Relaxed surfaces of MnCoAl5 (P4/mmm)

Miller indices refer to the conventional cell with roughly a = 4.0 Å, c = 6.4 Å. A slab's termination, or an adsorbate's site, needn't be the most stable one. Unless it was free, the lattice is the bulk crystal's, which may come from another functional.

A (112) slab (25 Al, 5 Co and 5 Mn atoms, net moment 18.4 μB), relaxed in r2SCAN:
35
Lattice="5.6831 0 0 0 8.5471 0 0 0 23.1515" pbc="T T F"
Al 1.403 2.443 7.061
Al 4.28 2.443 7.061
Al 2.842 4.758 7.204
Co 2.842 0.571 7.353
Al 1.423 7.115 7.398
Al 4.26 7.115 7.398
Mn 0 4.781 7.461
Al 1.399 0.514 9.198
Al 4.284 0.514 9.198
Co 0 7.119 9.412
Al 0 2.876 9.451
Mn 2.842 2.84 9.57
Al 1.463 5.228 9.617
Al 4.22 5.228 9.617
Al 1.406 7.177 11.35
Al 4.277 7.177 11.35
Mn 0 0.99 11.576
Al 2.842 0.99 11.576
Co 2.842 5.263 11.576
Al 1.406 3.35 11.801
Al 4.277 3.35 11.801
Al 1.463 5.299 13.534
Al 4.22 5.299 13.534
Mn 2.842 7.686 13.582
Co 0 3.408 13.739
Al 0 7.65 13.7
Al 1.399 1.465 13.954
Al 4.284 1.465 13.954
Mn 0 5.746 15.691
Co 2.842 1.408 15.799
Al 1.423 3.412 15.754
Al 4.26 3.412 15.754
Al 2.842 5.768 15.948
Al 1.403 8.083 16.09
Al 4.28 8.083 16.09

A (100) slab (15 Al, 3 Co and 3 Mn atoms, net moment 10.8 μB), relaxed in r2SCAN with the first 7 atoms held:
21
Lattice="4.0185 0 0 0 6.3841 0 0 0 24.3263" pbc="T T F"
Mn 0 0 11.159
Al 2.009 1.883 11.159
Co 0 3.192 11.159
Al 2.009 4.501 11.159
Al 2.009 0 13.168
Al 0 1.883 13.168
Al 0 4.501 13.168
Al 2.009 1.833 7.026
Al 2.009 4.551 7.026
Co 0 3.192 7.135
Mn 0 0 7.332
Al 2.009 0 9.144
Al 0 1.913 9.127
Al 0 4.471 9.127
Mn 0 0 15.024
Al 2.009 1.85 15.221
Co 0 3.192 15.23
Al 2.009 4.534 15.221
Al 0 1.78 17.161
Al 0 4.604 17.161
Al 2.009 0 17.324

A (101) slab (30 Al, 6 Co and 6 Mn atoms, net moment 23.9 μB), relaxed in r2SCAN:
42
Lattice="7.5435 0 0 0 8.0371 0 0 0 24.4826" pbc="T T F"
Mn 0.162 0 7.438
Al 4.86 0 7.82
Al 4.784 4.019 7.866
Al 1.617 2.113 8.088
Al 1.617 5.925 8.088
Co 2.585 0 8.687
Al 6.456 2.013 8.693
Al 6.456 6.024 8.693
Co 2.723 4.019 8.885
Al 3.833 1.967 9.48
Al 3.833 6.07 9.48
Al 0.489 4.019 9.774
Al 0.504 0 9.925
Mn 5.397 4.019 10.593
Mn 5.402 0 10.651
Al 2.748 0 11.154
Al 2.697 4.019 11.21
Al 7.005 2.012 11.517
Al 7.005 6.025 11.517
Al 4.332 2.009 12.241
Co 0.525 4.019 12.225
Al 4.332 6.028 12.241
Co 0.596 0 12.258
Al 1.66 2.006 12.966
Al 1.66 6.031 12.966
Al 5.968 0 13.273
Al 5.917 4.019 13.329
Mn 3.263 4.019 13.832
Mn 3.268 0 13.89
Al 0.617 4.019 14.558
Al 0.632 0 14.709
Al 4.831 2.051 15.003
Al 4.831 5.986 15.003
Co 5.942 0 15.597
Al 2.209 2.006 15.79
Co 6.08 4.019 15.795
Al 2.209 6.031 15.79
Al 7.048 1.906 16.395
Al 7.048 6.131 16.395
Al 3.881 0 16.616
Al 3.805 4.019 16.662
Mn 0.96 4.019 17.045

A (111) slab (40 Al, 8 Co and 8 Mn atoms, net moment 29.6 μB), relaxed in r2SCAN:
56
Lattice="7.5435 0 0 3.2621 10.5289 0 0 0 24.664" pbc="T T F"
Co 2.704 1.097 7.178
Al 7.954 1.741 7.816
Al 4.785 9.576 7.832
Al 6.781 4.331 7.904
Al 5.784 6.884 7.927
Al 4.209 4.814 8.34
Al 9.694 10.046 8.296
Mn 5.315 2.149 8.537
Mn 3.25 7.461 8.616
Al 2.706 2.682 8.938
Al 9.188 5.334 8.9
Al 8.185 7.899 8.906
Al 7.102 10.489 8.925
Co 8.075 3.351 9.645
Co 5.983 8.501 9.645
Al 7.001 1.291 10.446
Al 5.875 3.964 10.495
Al 4.841 6.526 10.521
Al 3.779 9.23 10.472
Al 4.321 1.754 11.032
Al 2.183 7.023 11.052
Mn 8.659 9.664 11.128
Mn 3.229 4.373 11.158
Al 1.632 2.225 11.511
Al 8.111 4.836 11.533
Al 7.056 7.463 11.527
Al 5.993 10.084 11.501
Co 0.569 0.235 12.297
Co 5.956 5.485 12.367
Al 5.956 0.885 13.131
Al 2.731 8.786 13.137
Al 4.892 3.495 13.152
Al 3.793 6.166 13.163
Mn 3.295 1.347 13.506
Mn 8.671 6.585 13.536
Al 2.203 3.966 13.632
Al 7.603 9.226 13.612
Al 4.946 9.723 14.143
Al 0.649 1.757 14.169
Al 7.067 4.43 14.218
Al 6.007 7.019 14.192
Co 5.993 2.37 15.019
Co 3.803 7.749 15.019
Al 3.818 3.039 15.726
Al 2.684 5.761 15.739
Al 4.879 0.387 15.764
Al 9.145 8.351 15.758
Mn 6.536 8.788 16.048
Mn 1.209 3.572 16.127
Al 2.315 0.906 16.324
Al 7.636 6.203 16.368
Al 4.002 9.366 16.737
Al 7.287 1.389 16.76
Al 6.114 3.979 16.848
Al 5.002 6.673 16.831
Co 3.821 4.623 17.486

A (100) slab (30 Al, 6 Co and 6 Mn atoms, net moment 21.2 μB), relaxed in r2SCAN:
42
Lattice="4.0185 0 0 0 12.7682 0 0 0 26.3356" pbc="T T F"
Al 2.009 6.384 7.133
Al 0 4.57 7.264
Al 0 8.198 7.264
Al 2.009 1.758 8.909
Al 2.009 11.01 8.909
Co 0 3.059 9.094
Al 2.009 4.42 9.106
Al 2.009 8.348 9.106
Co 0 9.709 9.094
Mn 0 0 9.332
Mn 0 6.384 9.367
Al 0 4.442 11.112
Al 2.009 6.384 11.138
Al 0 8.327 11.112
Al 2.009 0 11.16
Al 0 1.879 11.159
Al 0 10.889 11.159
Mn 0 6.384 13.145
Mn 0 0 13.191
Al 2.009 1.883 13.174
Co 0 3.192 13.168
Al 2.009 4.501 13.162
Al 2.009 8.267 13.162
Co 0 9.576 13.168
Al 2.009 10.885 13.174
Al 2.009 0 15.197
Al 0 1.942 15.224
Al 0 4.505 15.176
Al 2.009 6.384 15.175
Al 0 8.263 15.176
Al 0 10.826 15.224
Mn 0 0 16.968
Mn 0 6.384 17.004
Al 2.009 1.964 17.23
Co 0 3.325 17.241
Co 0 9.443 17.241
Al 2.009 10.804 17.23
Al 2.009 4.626 17.427
Al 2.009 8.142 17.427
Al 0 1.814 19.072
Al 0 10.954 19.072
Al 2.009 0 19.203

A (214) slab (45 Al, 9 Co and 9 Mn atoms, net moment 33.1 μB), relaxed in r2SCAN with the first 23 atoms held:
63
Lattice="8.9857 0 0 3.5943 9.6142 0 0 0 24.8055" pbc="T T F"
Al 7.189 8.641 10.505
Al 6.29 6.047 10.72
Al 5.391 3.453 10.935
Al 9.884 9.313 11.102
Co 7.189 1.912 11.317
Mn 8.986 6.719 11.317
Al 8.087 4.124 11.531
Al 8.986 0.371 11.699
Al 11.681 7.391 11.913
Al 1.797 4.796 12.128
Al 2.696 1.042 12.295
Co 3.594 3.255 12.51
Mn 5.391 8.062 12.51
Al 4.493 5.468 12.725
Al 5.391 1.714 12.892
Al 8.087 8.734 13.107
Al 7.189 6.14 13.321
Al 8.087 2.386 13.489
Co 8.986 4.599 13.703
Mn 10.783 9.406 13.703
Al 9.884 6.812 13.918
Al 1.797 3.058 14.085
Al 0.899 0.464 14.3
Al 8.272 2.193 7.216
Al 2.761 5.172 7.499
Al 10.911 9.114 7.574
Al 0.972 0.088 7.824
Co 3.6 7.401 7.767
Mn 1.878 2.597 7.925
Al 5.405 5.89 8.068
Al 4.519 3.324 8.253
Al 3.667 0.664 8.42
Al 8.011 6.663 8.606
Mn 7.15 4.001 8.972
Co 9.022 8.768 9.002
Al 6.285 1.428 9.072
Al 10.741 7.147 9.247
Al 9.802 4.639 9.353
Al 8.973 2.077 9.764
Al 4.508 7.971 9.857
Co 1.814 0.577 10.096
Mn 3.588 5.398 10.252
Al 2.733 2.786 10.351
Al 4.458 3.739 14.647
Al 3.607 7.481 14.552
Mn 3.584 1.146 14.783
Co 5.391 5.927 14.94
Al 6.291 8.166 15.142
Al 7.272 4.491 15.43
Al 6.383 1.923 15.687
Al 9.022 9.032 15.746
Al 9.914 5.08 15.931
Mn 9.069 2.469 15.966
Co 10.727 7.36 16.029
Al 11.746 9.469 16.415
Al 3.498 5.853 16.616
Al 2.633 3.19 16.768
Al 1.766 0.613 16.968
Mn 5.211 3.945 17.068
Al 6.13 6.531 17.199
Co 7.17 8.747 17.232
Al 8.82 7.074 17.378
Al 4.416 1.351 17.527

A (301) slab (40 Al, 8 Co and 8 Mn atoms, net moment 27.9 μB), relaxed in r2SCAN with the first 21 atoms held:
56
Lattice="4.0185 0 0 0 19.5693 0 0 0 24.4989" pbc="T T F"
Al 2.009 5.835 10.417
Co 0 15.62 10.417
Al 2.009 16.901 10.686
Al 0 7.678 10.804
Mn 0 18.744 11.073
Al 0 10.24 11.342
Al 2.009 1.018 11.46
Co 0 2.299 11.728
Al 2.009 12.083 11.728
Al 2.009 3.58 11.997
Al 0 13.927 12.115
Mn 0 5.423 12.384
Al 0 16.488 12.653
Al 2.009 7.266 12.771
Co 0 8.547 13.039
Al 2.009 18.331 13.039
Al 2.009 9.828 13.308
Al 0 0.605 13.426
Mn 0 11.671 13.695
Al 0 3.167 13.964
Al 2.009 13.514 14.082
Mn 0 0.148 7.392
Al 2.009 1.908 7.483
Al 0 11.055 7.523
Al 2.009 12.872 7.73
Co 0 3.167 7.836
Al 2.009 4.531 7.956
Al 0 14.597 8.21
Mn 0 6.204 8.648
Al 2.009 8.031 8.605
Al 0 17.305 8.64
Al 2.009 19.11 9.014
Co 0 9.281 9.056
Al 2.009 10.597 9.35
Al 0 1.493 9.535
Mn 0 12.462 9.938
Al 0 3.988 10.032
Al 2.009 14.311 10.114
Al 2.009 4.999 14.322
Co 0 14.8 14.397
Al 0 6.852 14.701
Al 2.009 16.108 14.669
Mn 0 17.953 14.821
Al 2.009 0.253 15.42
Al 0 9.387 15.351
Co 0 1.584 15.723
Al 2.009 11.279 15.773
Al 0 13.074 16.045
Mn 0 4.591 16.096
Al 2.009 2.814 16.188
Al 0 15.827 16.573
Al 2.009 6.088 16.876
Co 0 7.445 16.886
Al 2.009 8.709 17.016
Al 2.009 17.549 17.049
Al 0 19.363 17.238

A (102) slab (50 Al, 10 Co and 10 Mn atoms, net moment 36.2 μB), relaxed in r2SCAN:
70
Lattice="8.0371 0 0 0 10.2641 0 0 0 26.7773" pbc="T T F"
Al 2.009 8.475 7.204
Al 2.009 1.112 7.568
Al 6.028 1.286 7.556
Al 0.007 4.388 8.135
Al 4.011 4.388 8.135
Co 0 2.038 8.445
Co 4.019 2.038 8.445
Al 0.005 9.849 8.448
Al 4.014 9.849 8.448
Mn 0.094 7.135 8.527
Mn 3.924 7.135 8.527
Al 2.009 2.913 9.416
Al 6.028 5.662 9.435
Al 6.028 2.975 9.467
Al 2.009 5.58 9.557
Al 6.028 8.357 9.68
Al 2.009 8.321 9.893
Al 4.02 1.2 10.615
Al 8.035 1.2 10.615
Co 4.033 9.084 10.824
Co 8.023 9.084 10.824
Mn 0.024 3.927 11.009
Mn 3.995 3.927 11.009
Al 4.05 6.694 11.11
Al 8.005 6.694 11.11
Al 2.009 9.928 11.889
Al 6.028 9.877 11.862
Al 2.009 2.391 12.17
Al 6.028 2.382 12.168
Al 6.028 5.147 12.326
Al 2.009 5.164 12.356
Al 0 8.35 13.111
Al 4.019 8.35 13.111
Mn 0 0.824 13.389
Mn 4.019 0.824 13.389
Co 0 5.956 13.389
Co 4.019 5.956 13.389
Al 0 3.563 13.667
Al 4.018 3.563 13.667
Al 6.028 6.748 14.422
Al 2.009 6.766 14.452
Al 2.009 9.53 14.609
Al 6.028 9.521 14.607
Al 2.009 2.035 14.916
Al 6.028 1.984 14.888
Al 0.032 5.218 15.667
Al 3.987 5.218 15.667
Mn 4.042 7.985 15.769
Mn 8.013 7.985 15.769
Co 0.014 2.828 15.953
Co 4.004 2.828 15.953
Al 0.002 0.449 16.162
Al 4.017 0.449 16.162
Al 6.028 3.591 16.884
Al 2.009 3.556 17.097
Al 6.028 6.332 17.22
Al 2.009 6.251 17.342
Al 2.009 8.937 17.31
Al 6.028 8.999 17.361
Al 4.023 2.063 18.33
Al 8.033 2.063 18.33
Mn 4.113 4.777 18.251
Mn 7.943 4.777 18.251
Co 0 9.874 18.333
Co 4.018 9.874 18.333
Al 4.026 7.525 18.642
Al 8.03 7.525 18.642
Al 2.009 0.362 19.221
Al 6.028 0.536 19.21
Al 6.028 3.438 19.573

A (201) slab (30 Al, 6 Co and 6 Mn atoms, net moment 21.3 μB), relaxed in r2SCAN with the first 16 atoms held:
42
Lattice="4.0185 0 0 0 13.3856 0 0 0 25.7795" pbc="T T F"
Al 2.009 0.59 10.973
Al 0 7.283 10.973
Co 0 1.838 11.366
Al 2.009 3.087 11.759
Al 0 9.78 11.759
Mn 0 4.883 12.324
Al 2.009 11.576 12.324
Al 2.009 6.679 12.89
Al 0 13.372 12.89
Co 0 7.928 13.283
Al 0 2.484 13.676
Al 2.009 9.176 13.676
Al 2.009 4.28 14.241
Mn 0 10.973 14.241
Al 0 6.076 14.806
Al 2.009 12.769 14.806
Al 2.009 2.033 7.407
Co 0 3.282 7.648
Al 2.009 4.635 7.795
Al 0 10.948 8.019
Al 2.009 12.74 8.428
Mn 0 6.071 8.697
Al 2.009 7.849 8.807
Al 0 1.194 8.991
Co 0 9.034 9.381
Al 2.009 10.322 9.811
Al 0 3.677 9.873
Al 2.009 5.493 10.433
Mn 0 12.207 10.492
Co 0 0.626 15.263
Al 0 8.547 15.536
Al 2.009 1.912 15.658
Mn 0 3.725 15.979
Al 2.009 10.411 16.258
Al 2.009 5.472 16.742
Al 0 12.163 16.815
Co 0 6.784 17.135
Al 0 1.456 17.524
Al 2.009 7.926 17.68
Mn 0 9.659 17.82
Al 2.009 3.094 18.195
Al 0 4.883 18.521

A (213) slab (40 Al, 8 Co and 8 Mn atoms, net moment 30 μB), relaxed in r2SCAN with the first 21 atoms held:
56
Lattice="8.5471 0 0 1.8894 8.7848 0 0 0 25.1062" pbc="T T F"
Co 2.384 5.002 10.573
Al 6.658 5.002 10.573
Al 4.307 6.427 10.731
Al 9.009 6.334 11.101
Mn 6.658 7.759 11.259
Al 2.417 0.399 11.417
Al 7.12 0.307 11.788
Co 0.495 1.732 11.946
Al 4.768 1.732 11.946
Al 2.417 3.157 12.104
Al 7.12 3.064 12.474
Mn 4.768 4.489 12.632
Al 2.417 5.914 12.79
Al 7.12 5.822 13.161
Al 4.768 7.247 13.319
Co 9.042 7.247 13.319
Al 2.417 8.671 13.477
Al 7.12 8.579 13.847
Mn 2.879 1.219 14.005
Al 9.075 2.644 14.163
Al 5.23 2.552 14.534
Al 6.287 1.479 7.273
Mn 0.067 0.176 7.405
Al 2.384 1.401 7.675
Al 8.571 2.839 7.738
Co 4.379 2.736 7.872
Al 6.235 4.211 7.922
Al 2.376 4.104 8.269
Mn 8.558 5.445 8.626
Al 6.082 6.877 8.58
Al 2.397 6.778 8.896
Al 8.533 8.175 9.044
Co 4.229 8.288 9.147
Al 4.348 0.836 9.284
Al 0.458 0.842 9.795
Mn 6.637 2.221 9.997
Al 4.313 3.688 10.009
Al 9.032 3.544 10.401
Al 2.873 3.977 14.697
Co 7.153 3.98 14.708
Al 9.044 5.451 14.883
Mn 2.882 6.743 15.209
Al 5.229 5.3 15.262
Al 9.103 8.183 15.608
Co 5.197 0.683 16.008
Al 5.116 8.123 15.977
Al 0.967 0.801 16.233
Al 7.104 2.11 16.349
Mn 0.953 3.481 16.61
Al 3.414 2.078 16.694
Al 7.152 4.795 17.03
Al 3.305 4.74 17.323
Co 5.179 6.212 17.417
Al 7.184 7.541 17.402
Al 9.507 6.078 17.507
Al 3.194 7.406 17.871

A (114) slab (40 Al, 8 Co and 8 Mn atoms, net moment 28.8 μB), relaxed in r2SCAN:
56
Lattice="5.6831 0 0 0 13.0363 0 0 0 24.9116" pbc="T T F"
Al 1.367 13.01 7.225
Al 4.316 13.01 7.225
Al 2.842 8.016 7.513
Mn 0 8.155 7.759
Co 0 1.729 7.873
Al 1.466 3.516 7.943
Al 4.217 3.516 7.943
Al 1.419 10.266 8.329
Al 4.264 10.266 8.329
Al 0 5.651 8.827
Co 2.842 12.144 8.8
Mn 2.842 5.62 9.002
Al 1.461 1.026 9.549
Al 4.222 1.026 9.549
Al 1.455 7.782 9.902
Al 4.228 7.782 9.902
Co 0 9.652 10.304
Al 2.842 3.188 10.401
Mn 0 3.133 10.46
Al 1.437 11.515 10.686
Al 4.246 11.515 10.686
Al 1.394 5.321 11.295
Al 4.289 5.321 11.295
Al 0 0.606 11.838
Mn 2.842 0.649 11.843
Co 2.842 7.166 11.77
Al 1.41 9.057 12.159
Al 4.273 9.057 12.159
Al 1.431 2.8 12.753
Al 4.252 2.8 12.753
Co 0 4.691 13.141
Mn 0 11.207 13.069
Al 2.842 11.25 13.073
Al 1.448 6.536 13.617
Al 4.235 6.536 13.617
Al 1.405 0.342 14.225
Al 4.278 0.342 14.225
Al 0 8.669 14.511
Mn 2.842 8.724 14.451
Co 2.842 2.205 14.608
Al 1.386 4.075 15.009
Al 4.297 4.075 15.009
Al 1.38 10.831 15.363
Al 4.303 10.831 15.363
Mn 0 6.237 15.909
Al 2.842 6.206 16.085
Co 0 12.749 16.111
Al 1.423 1.591 16.583
Al 4.261 1.591 16.583
Al 1.376 8.34 16.968
Al 4.307 8.34 16.968
Co 2.842 10.128 17.038
Mn 2.842 3.702 17.153
Al 0 3.841 17.399
Al 1.474 11.883 17.687
Al 4.209 11.883 17.687
